Relaxed structures from a DFT study of one Ir atom on free-standing monolayer 1H-NbS2 with two S vacancies, one in each face and as close as they can be

They can include metastable forms and reference structures, such as a clean host or a free molecule. Learned potentials proposed many of the starting structures, and made any amorphous part.

A slab (IrNb16S30, net moment 2 μB), relaxed in rev-vdW-DF2:
47
Lattice="13.3287 0 0 -6.6643 11.543 0 0 0 17" pbc="T T F"
S 3.301 0.043 6.743
S 8.277 8.663 6.743
S 6.713 0.042 6.815
S 1.671 2.884 6.815
S 5.003 2.89 6.845
S 0.017 5.744 6.848
S 9.985 5.708 6.815
S 3.344 5.765 6.809
S 6.663 5.765 6.845
S -1.636 8.64 6.815
S 1.699 8.656 6.847
S 5.002 8.654 6.815
S 10.074 0.026 6.903
S 11.679 2.805 6.903
S 8.375 2.86 6.919
Ir 12.245 0.626 7.829
Nb 1.625 0.943 8.253
Nb -3.377 9.645 8.299
Nb 6.659 9.665 8.253
Nb 5.025 0.946 8.366
Nb -0.028 3.799 8.398
Nb 3.362 3.897 8.4
Nb 6.636 3.864 8.435
Nb -1.703 6.7 8.375
Nb 1.701 6.713 8.394
Nb 4.971 6.683 8.4
Nb 8.358 6.718 8.366
Nb 0.011 9.667 8.374
Nb 3.361 9.668 8.398
Nb 8.308 0.944 8.468
Nb 10.001 3.877 8.469
S 3.218 0.014 9.867
S 1.639 2.748 9.915
S 0.005 5.771 9.936
S -1.694 8.673 9.883
S 1.669 8.653 9.936
S 8.261 8.749 9.867
S 5.104 8.751 9.915
S 6.604 0.004 9.99
S 4.967 2.854 9.955
S 8.329 2.887 9.997
S 3.338 5.768 9.997
S 6.676 5.814 9.955
S 9.963 5.821 9.99
Nb 11.918 0.814 10.08
S -1.646 3.116 10.257
S 3.143 11.411 10.256

A slab (IrNb16S30, net moment 2 μB), relaxed in rev-vdW-DF2:
47
Lattice="13.3287 0 0 -6.6643 11.543 0 0 0 17" pbc="T T F"
S 3.358 0.018 6.903
S 6.678 0.011 6.946
S 10.001 0.019 6.934
S 1.694 2.898 6.912
S 5.012 2.892 6.935
S 11.655 2.881 6.933
S 0.012 5.753 6.89
S 3.344 5.768 6.936
S 6.672 5.764 6.939
S 9.999 5.762 6.945
S 5.005 8.635 6.908
S 8.334 8.636 6.899
S -1.666 8.664 6.89
S 1.693 8.665 6.886
S 8.326 2.896 6.952
Ir 13.305 0.026 7.31
Nb 5.033 0.994 8.51
Nb 8.327 0.995 8.523
Nb 1.845 1.056 8.504
Nb 9.973 3.84 8.523
Nb 0.008 3.855 8.473
Nb 3.378 3.859 8.511
Nb 6.652 3.854 8.516
Nb -1.623 6.74 8.463
Nb 5.012 6.698 8.509
Nb 8.326 6.701 8.507
Nb 1.649 6.754 8.463
Nb 6.676 9.432 8.493
Nb -3.314 9.613 8.457
Nb 0.025 9.587 8.463
Nb 3.335 9.615 8.472
Nb 11.484 1.071 8.577
S -3.307 5.791 10.048
S 0.012 5.769 10.038
S -1.665 8.663 10.025
S 1.681 8.658 10.041
S 0 11.519 10.049
S -1.627 2.915 10.114
S 1.649 2.889 10.079
S 5 2.884 10.09
S 8.327 2.895 10.089
S 3.319 5.784 10.052
S 6.672 5.78 10.083
S -4.972 8.688 10.071
S 4.995 8.682 10.074
S -3.335 11.512 10.075
S 3.331 11.503 10.113

A slab (IrNb16S30, net moment 2 μB), relaxed in rev-vdW-DF2:
47
Lattice="13.3287 0 0 -6.6643 11.543 0 0 0 17" pbc="T T F"
S -1.645 2.905 6.89
S 1.63 2.882 6.921
S 4.982 2.877 6.913
S 8.309 2.886 6.908
S -3.324 5.786 6.946
S 3.301 5.782 6.942
S 6.653 5.774 6.902
S -4.985 8.678 6.917
S 4.972 8.673 6.915
S -3.36 11.509 6.922
S -0.016 11.516 6.948
S 3.318 11.5 6.888
S -0.007 5.761 6.953
S -1.684 8.655 6.97
S 1.662 8.652 6.96
Nb 11.47 1.063 8.433
Nb 5.01 0.984 8.487
Nb 8.313 0.988 8.475
Nb 1.821 1.051 8.498
Nb 9.953 3.839 8.474
Nb -0.009 3.853 8.525
Nb 3.357 3.859 8.486
Nb 6.641 3.864 8.479
Nb -1.639 6.729 8.532
Nb 1.626 6.739 8.533
Nb 5 6.689 8.484
Nb 8.306 6.689 8.484
Nb 6.659 9.418 8.486
Nb -3.33 9.611 8.537
Nb 0.001 9.581 8.533
Nb 3.318 9.613 8.524
Ir 13.29 0.004 9.688
S 8.305 2.888 10.043
S 3.338 0.01 10.095
S 6.66 0.006 10.05
S 9.982 0.012 10.069
S 1.677 2.894 10.087
S 4.996 2.885 10.054
S 11.633 2.879 10.066
S -0.008 5.749 10.112
S 3.329 5.768 10.06
S 6.653 5.76 10.062
S 9.979 5.76 10.05
S 4.99 8.631 10.083
S 8.314 8.628 10.088
S -1.687 8.656 10.104
S 1.675 8.659 10.105
